Relaxed surfaces of MgH2 (P-3m1)

Miller indices refer to the conventional cell with roughly a = 3.0 Å, c = 4.0 Å. A slab's termination, or an adsorbate's site, needn't be the most stable one. Unless it was free, the lattice is the bulk crystal's, which may come from another functional.

A (0001) slab (6 H and 3 Mg atoms), relaxed in r2SCAN:
9
Lattice="3.0041 0 0 -1.5021 2.6016 0 0 0 25.3966" pbc="T T F"
H 1.502 0.867 7.16
Mg 0 0 8.08
H 0 1.734 9.001
H 1.502 0.867 11.778
Mg 0 0 12.698
H 0 1.734 13.619
H 1.502 0.867 16.396
Mg 0 0 17.316
H 0 1.734 18.237
